Relaxed surfaces of Co10GeB3 (Fm-3m)

Miller indices refer to the conventional cell with roughly a = 10.4 Å. A slab's termination, or an adsorbate's site, needn't be the most stable one. Unless it was free, the lattice is the bulk crystal's, which may come from another functional.

A (111) slab (12 B, 40 Co and 4 Ge atoms, net moment 54.2 μB), relaxed in r2SCAN with the first 22 atoms held:
56
Lattice="7.3065 0 0 -3.6533 6.3276 0 0 0 25.1115" pbc="T T F"
Co 1.904 1.099 10.707
Co 5.403 1.099 10.707
Co 3.653 4.13 10.707
Co 0 2.805 10.977
Co -1.224 4.925 10.977
Co 1.224 4.925 10.977
B 3.653 0.25 11.308
B 2.043 3.039 11.308
B 5.263 3.039 11.308
Ge 0 0 11.484
Co 3.653 2.109 12.136
Co 2.429 0.011 12.976
Co 4.877 0.011 12.976
Co 1.224 2.098 12.976
Co 6.082 2.098 12.976
Co 2.448 4.218 12.976
Co 4.858 4.218 12.976
Co 0 0 13.816
Ge 3.653 2.109 14.467
B 0 1.859 14.644
B -2.043 5.398 14.644
B 2.043 5.398 14.644
Ge 0 4.218 6.57
Co -1.21 2.135 7.061
Co 1.21 2.135 7.061
Co -2.41 4.212 7.061
Co 2.41 4.212 7.061
Co -1.199 6.308 7.061
Co 1.199 6.308 7.061
Co 3.653 2.109 7.817
B 2.012 1.162 8.675
B 5.294 1.162 8.675
B 3.653 4.004 8.675
Co 0 1.417 9.021
Co -2.426 5.619 9.021
Co 2.426 5.619 9.021
Co -1.796 3.182 9.244
Co 1.796 3.182 9.244
Co 0 6.292 9.244
Co -1.249 3.497 14.993
Co 1.249 3.497 14.993
Co 0 5.661 14.993
Co 1.761 1.017 15.244
Co 5.546 1.017 15.244
Co 3.653 4.295 15.244
Co 0 1.948 16.692
Co -1.967 5.354 16.692
Co 1.967 5.354 16.692
Co 3.653 0.656 16.964
Co 2.395 2.836 16.964
Co 4.911 2.836 16.964
Ge 0 4.218 17.157
B 1.669 0.964 17.269
B 5.637 0.964 17.269
B 3.653 4.4 17.269
Co 0 0 18.013
